Relaxed structures from a DFT study of these cases:
- a Ge dangling bond (backed by three Ge) with added F near the interface of HfO2 on Ge(001)
- a Ge dangling bond (backed by three Ge) near the interface of HfO2 on Ge(001)

They can include metastable forms and reference structures, such as a clean host or a free molecule. Learned potentials proposed many of the starting structures, and made any amorphous part.

A periodic cell (FGe88H3Hf37O86), relaxed in r2SCAN:
215
Lattice="11.3521 0 0 0 11.3521 0 -0.0988 -0.4446 27.7928" pbc="T T T"
Ge 11.077 8.873 0.383
Ge 0.454 2.496 0.479
Ge 8.21 5.572 0.507
Ge 5.89 7.994 0.483
Ge 2.725 0.053 0.589
Ge 8.731 0.046 0.656
Ge 3.359 5.088 0.65
Ge 5.258 3.34 0.79
Ge 9.875 7.077 1.645
Ge 7.117 9.819 1.718
Ge 4.294 1.375 1.899
Ge 1.543 4.124 1.948
Ge 1.325 9.931 1.939
Ge 10.125 1.45 2.02
Ge 4.261 6.954 1.966
Ge 7.072 4.203 2.141
Ge -0.009 5.646 3.139
Ge 8.534 8.447 3.236
Ge 5.72 11.236 3.215
Ge 2.796 8.452 3.262
Ge 2.88 2.714 3.429
Ge 8.584 2.776 3.393
Ge 0.039 -0.046 3.475
Ge 5.688 5.668 3.505
Ge 7.127 1.284 4.702
Ge 9.987 4.269 4.729
Ge 1.396 7.002 4.668
Ge 9.914 9.838 4.75
Ge 4.266 9.868 4.687
Ge 4.272 4.169 4.819
Ge 7.146 7.109 4.794
Ge 1.471 1.348 4.87
Ge 5.723 2.723 6.149
Ge 2.812 5.606 6.139
Ge 0 8.408 6.127
Ge 2.893 -0.099 6.208
Ge 8.511 -0.093 6.165
Ge 0.023 2.816 6.188
Ge 8.549 5.654 6.175
Ge 5.678 8.487 6.173
Ge 4.315 1.338 7.611
Ge 9.927 1.355 7.566
Ge 1.444 4.218 7.614
Ge 7.121 4.179 7.552
Ge 4.233 7.029 7.551
Ge 9.961 7.04 7.62
Ge 1.421 9.816 7.559
Ge 7.106 9.88 7.611
Ge 5.655 5.587 8.948
Ge -0.004 -0.101 8.957
Ge 5.71 -0.077 9.041
Ge 2.877 2.776 8.998
Ge 8.533 2.79 8.998
Ge 0.015 5.613 9.029
Ge 2.808 8.407 9.003
Ge 8.542 8.478 9.025
Ge 1.42 1.323 10.337
Ge 7.081 7.016 10.338
Ge 7.131 1.365 10.425
Ge 9.981 4.172 10.434
Ge 4.24 9.831 10.381
Ge 4.259 4.21 10.453
Ge 1.379 7.037 10.483
Ge 9.966 9.887 10.492
Ge 2.811 -0.088 11.752
Ge 0.043 2.681 11.819
Ge 5.697 2.758 11.833
Ge 8.541 5.665 11.751
Ge 5.635 8.38 11.763
Ge 8.587 0.027 11.889
Ge 2.75 5.57 11.879
Ge 0.008 8.463 11.979
Ge 7.297 4.088 13.139
Ge 7.057 9.907 13.073
Ge 4.165 1.36 13.169
Ge 4.197 6.972 13.238
Ge 1.33 4.141 13.31
Ge 1.488 9.927 13.34
Ge 10.053 1.347 13.423
Ge 9.901 6.995 13.358
Ge 5.895 5.627 14.296
Ge 5.503 -0.188 14.441
Ge 8.186 8.35 14.544
Ge 9.126 3.288 14.619
Ge 10.821 5.092 14.551
Ge 3.18 8.724 14.632
Ge 2.622 2.539 14.678
O 6.758 7.212 14.694
Ge 0.266 0.077 14.906
O 4.378 9.99 15.234
O 1.48 1.337 15.526
H 6.312 0.47 15.574
O 5.827 5.184 16.008
H 11.269 5.347 15.978
O 3.547 2.859 16.099
O 2.558 8.454 16.225
O 7.975 8.798 16.249
O 8.701 2.997 16.318
O 2.968 5.632 16.349
O 10.867 10.781 16.325
O 8.438 5.916 16.668
Hf 6.546 7.097 16.85
O -0.029 7.905 17.016
O 4.923 8.047 17.184
O 4.278 0.526 17.328
Hf 1.794 6.896 17.426
O 8.041 0.486 17.485
O 5.754 3.011 17.493
Hf 7.465 4.16 17.471
Hf 3.951 4.393 17.534
O 2.039 10.63 17.539
Hf 3.981 9.791 17.566
Hf 2.377 1.291 17.727
Hf 6.163 1.085 17.947
O 0.219 5.637 17.918
Hf 0.206 9.7 18.041
O 2.157 3.318 18.077
Hf 8.13 9.808 18.147
Hf 9.788 6.707 18.195
O 6.063 10.26 18.18
O 5.8 5.603 18.354
Hf 9.689 1.544 18.515
O 7.563 7.693 18.518
O 0.451 1.193 18.573
O 9.818 8.607 18.845
O 9.816 10.885 18.837
O 2.765 5.665 18.881
O 1.824 8.319 18.898
O 7.998 2.703 18.978
O 10.421 3.469 18.968
O 8.284 5.242 18.968
Hf 0.871 4.257 19.277
O 3.91 9.873 19.579
O 5.716 0.953 19.845
O 2.832 1.106 19.75
O 4.199 3.741 19.831
Hf 6.74 6.424 19.925
O 0.535 10.204 20.069
O 7.711 10.151 20.119
O 10.195 6.124 20.177
Hf 9.039 4.022 20.473
O 5.906 8.141 20.496
O 10.04 1.371 20.607
Hf 5.709 10.22 20.574
Hf 0.938 0.846 20.67
O 1.209 2.864 20.817
Hf 3.37 5.418 20.837
Hf 2.373 9.087 20.762
Hf 4.389 2.07 20.87
Hf 9.547 10.369 20.948
O 1.216 5.432 20.998
O 7.812 5.431 21.336
O 3.303 7.34 21.33
O 5.332 5.768 21.465
O 10.419 3.946 21.938
Hf 10.948 6.73 21.94
O 9.506 8.551 21.904
O 8.029 3.008 22.046
O 4.126 9.526 22.047
O 1.977 10.834 21.996
O 5.4 0.291 22.196
O 0.859 8.32 22.151
O 8.332 0.118 22.31
O 10.859 -0.141 22.371
O 5.311 3.143 22.435
Hf 5.128 7.748 22.397
O 3.193 1.734 22.467
O 3.023 4.367 22.512
Hf 0.997 3.883 22.614
O 6.718 9.198 22.695
Hf 9.608 1.835 22.765
Hf 6.728 4.489 22.751
Hf 3.624 -0.134 23.291
O 0.3 2.06 23.395
O 9.524 6.413 23.374
O 6.741 6.68 23.377
O 0.651 5.724 23.508
Hf 0.557 9.878 23.468
Hf 8.357 8.172 23.642
Hf 6.805 -0.196 23.7
Hf 3.861 3.173 23.953
O 4.572 7.478 24.327
O 2.385 9.907 24.341
O 10.285 9.065 24.445
O 9.461 3.342 24.463
O 9.035 0.949 24.592
O 6.532 1.655 24.579
O 1.874 3.684 24.648
O 4.975 10.397 24.605
O 7.331 4.498 24.731
O 4.865 4.728 24.724
O 3.095 1.383 24.912
O 7.908 9.833 24.886
O 0.185 -0.092 25.127
Hf 9.359 5.328 25.085
Hf 1.126 1.73 25.225
Hf 6.053 6.292 25.286
Hf 1.455 5.734 25.413
O 8.1 6.949 25.47
Hf 3.672 8.885 25.541
Hf 7.985 2.476 25.599
Hf 9.626 10.649 25.575
O 2.159 7.538 25.669
O 11.009 5.726 26.141
O 5.228 7.811 26.642
O -0.075 2.544 26.661
O 8.631 4.16 26.935
O 2.665 4.979 26.876
H 0.297 8.078 26.856
O 8.421 0.579 26.983
F 6.094 2.611 27.029
O 3.413 9.925 27.254
O 1.58 0.862 27.581
O 6.682 6.059 27.636
O 9.838 9.798 27.574

A periodic cell (FGe88H3Hf37O86), relaxed in HSE06:
215
Lattice="11.3521 0 0 0 11.3521 0 -0.0988 -0.4446 27.7928" pbc="T T T"
Ge 11.08 8.867 0.401
Ge 0.461 2.485 0.495
Ge 8.211 5.577 0.515
Ge 5.895 7.996 0.486
Ge 2.728 0.046 0.597
Ge 8.745 0.026 0.658
Ge 3.353 5.086 0.658
Ge 5.248 3.34 0.803
Ge 9.876 7.073 1.66
Ge 7.121 9.816 1.726
Ge 4.291 1.371 1.91
Ge 10.129 1.438 2.029
Ge 1.544 4.118 1.961
Ge 4.266 6.95 1.97
Ge 1.33 9.927 1.952
Ge 7.072 4.202 2.144
Ge -0.008 5.642 3.145
Ge 8.534 8.443 3.245
Ge 5.725 11.235 3.219
Ge 2.802 8.446 3.267
Ge 2.881 2.709 3.439
Ge 8.586 2.772 3.393
Ge 0.044 -0.05 3.487
Ge 5.691 5.666 3.509
Ge 7.131 1.284 4.703
Ge 9.987 4.265 4.73
Ge 1.399 6.998 4.67
Ge 4.269 9.866 4.688
Ge 4.275 4.166 4.822
Ge 7.147 7.106 4.8
Ge 9.916 9.833 4.755
Ge 1.472 1.345 4.881
Ge 5.727 2.719 6.15
Ge 2.814 5.604 6.139
Ge 0.004 8.404 6.129
Ge 8.514 -0.093 6.165
Ge 0.022 2.816 6.191
Ge 8.552 5.65 6.178
Ge 5.679 8.487 6.175
Ge 2.898 11.249 6.212
Ge 4.319 1.337 7.613
Ge 9.927 1.355 7.567
Ge 1.445 4.217 7.613
Ge 7.123 4.176 7.553
Ge 4.232 7.028 7.551
Ge 9.964 7.037 7.621
Ge 1.423 9.812 7.56
Ge 7.107 9.881 7.609
Ge 5.655 5.586 8.943
Ge -0.003 -0.103 8.953
Ge 5.712 -0.08 9.041
Ge 2.876 2.774 8.995
Ge 8.534 2.789 8.999
Ge 0.021 5.611 9.028
Ge 2.81 8.405 9.005
Ge 8.545 8.48 9.019
Ge 1.421 1.32 10.334
Ge 7.081 7.019 10.326
Ge 7.133 1.363 10.423
Ge 4.256 4.212 10.447
Ge 9.985 4.171 10.432
Ge 4.242 9.831 10.382
Ge 1.382 7.035 10.485
Ge 9.967 9.886 10.488
Ge 8.547 5.676 11.732
Ge 2.811 -0.089 11.751
Ge 0.043 2.677 11.815
Ge 5.691 2.757 11.819
Ge 5.639 8.377 11.759
Ge 8.59 0.027 11.885
Ge 2.754 5.568 11.882
Ge 0.009 8.464 11.972
Ge 7.294 4.096 13.1
Ge 7.058 9.906 13.066
Ge 4.164 1.364 13.165
Ge 4.205 6.972 13.238
Ge 1.33 4.134 13.306
Ge 9.899 7.001 13.348
Ge 1.486 9.922 13.336
Ge 10.052 1.345 13.419
Ge 5.916 5.633 14.287
Ge 5.499 -0.191 14.43
Ge 10.809 5.086 14.531
Ge 8.19 8.356 14.543
Ge 9.102 3.293 14.583
Ge 3.179 8.72 14.632
Ge 2.613 2.53 14.68
O 6.775 7.211 14.683
Ge 0.264 0.069 14.903
O 4.362 9.999 15.21
O 1.473 1.328 15.509
H 6.317 0.46 15.56
O 5.858 5.184 15.99
H 11.254 5.338 15.96
O 3.516 2.847 16.111
O 2.569 8.441 16.224
O 7.98 8.802 16.243
O 8.636 3.018 16.263
O 10.88 10.755 16.314
O 2.975 5.622 16.362
O 8.445 5.927 16.673
Hf 6.556 7.1 16.84
O -0.013 7.884 17.007
O 4.948 8.075 17.146
O 4.283 0.529 17.328
Hf 1.791 6.885 17.425
O 8.047 0.484 17.504
O 5.742 3.014 17.498
Hf 7.449 4.166 17.462
Hf 3.935 4.376 17.55
Hf 3.99 9.8 17.549
O 2.044 10.628 17.53
Hf 2.374 1.283 17.725
O 0.217 5.62 17.917
Hf 6.167 1.09 17.954
Hf 0.211 9.682 18.039
O 2.153 3.308 18.091
Hf 9.792 6.69 18.182
Hf 8.134 9.803 18.157
O 6.063 10.273 18.194
O 5.798 5.612 18.338
Hf 9.686 1.531 18.548
O 7.549 7.7 18.517
O 0.445 1.193 18.573
O 9.813 8.597 18.792
O 2.751 5.653 18.889
O 1.81 8.305 18.896
O 9.816 10.872 18.863
O 7.993 2.71 18.966
O 10.409 3.462 18.977
O 8.274 5.246 18.964
Hf 0.862 4.246 19.283
O 3.905 9.855 19.561
O 2.829 1.104 19.748
O 5.703 0.96 19.845
O 4.194 3.747 19.838
Hf 6.732 6.428 19.917
O 0.562 10.204 20.054
O 7.704 10.161 20.127
O 10.189 6.121 20.182
Hf 9.026 4.034 20.472
O 5.912 8.146 20.506
O 10.025 1.361 20.616
Hf 5.694 10.222 20.554
Hf 0.941 0.836 20.664
O 1.2 2.856 20.823
Hf 3.361 5.422 20.841
Hf 2.372 9.086 20.753
Hf 4.381 2.075 20.873
O 1.206 5.424 21.001
Hf 9.522 10.403 20.98
O 7.792 5.432 21.329
O 3.301 7.341 21.338
O 5.324 5.775 21.46
O 10.41 3.927 21.934
Hf 10.945 6.74 21.94
O 9.511 8.574 21.912
O 8.025 3.025 22.048
O 4.132 9.531 22.029
O 1.98 10.829 21.992
O 0.858 8.324 22.142
O 5.394 0.288 22.192
O 8.338 0.136 22.346
O 10.878 -0.127 22.364
O 5.306 3.141 22.438
Hf 5.129 7.751 22.395
O 3.193 1.731 22.467
O 3.012 4.36 22.504
Hf 0.986 3.889 22.613
O 6.723 9.194 22.714
Hf 9.61 1.862 22.777
Hf 6.715 4.496 22.756
Hf 3.619 -0.139 23.283
O 0.296 2.077 23.409
O 9.523 6.431 23.373
O 6.736 6.681 23.373
O 0.643 5.727 23.508
Hf 0.56 9.881 23.461
Hf 8.362 8.188 23.648
Hf 6.78 -0.209 23.704
Hf 3.849 3.18 23.944
O 4.582 7.491 24.331
O 2.393 9.891 24.327
O 10.29 9.08 24.443
O 9.459 3.372 24.461
O 9.117 0.987 24.627
O 6.589 1.639 24.591
O 1.872 3.693 24.647
O 4.967 10.405 24.603
O 7.333 4.514 24.736
O 4.875 4.733 24.69
O 3.088 1.393 24.904
O 7.926 9.862 24.884
O 0.214 -0.101 25.128
Hf 9.35 5.347 25.083
Hf 1.123 1.734 25.226
Hf 6.055 6.298 25.278
Hf 1.45 5.733 25.419
O 8.091 6.969 25.461
Hf 3.666 8.879 25.547
Hf 8.019 2.479 25.608
Hf 9.644 10.662 25.58
O 2.165 7.531 25.676
O 11.002 5.736 26.134
O -0.066 2.528 26.68
O 5.227 7.807 26.651
O 8.631 4.173 26.941
O 2.653 4.978 26.888
H 0.31 8.053 26.885
O 8.435 0.562 26.995
F 6.068 2.595 27.048
O 3.407 9.926 27.255
O 1.583 0.854 27.611
O 9.85 9.785 27.583
O 6.701 6.079 27.652
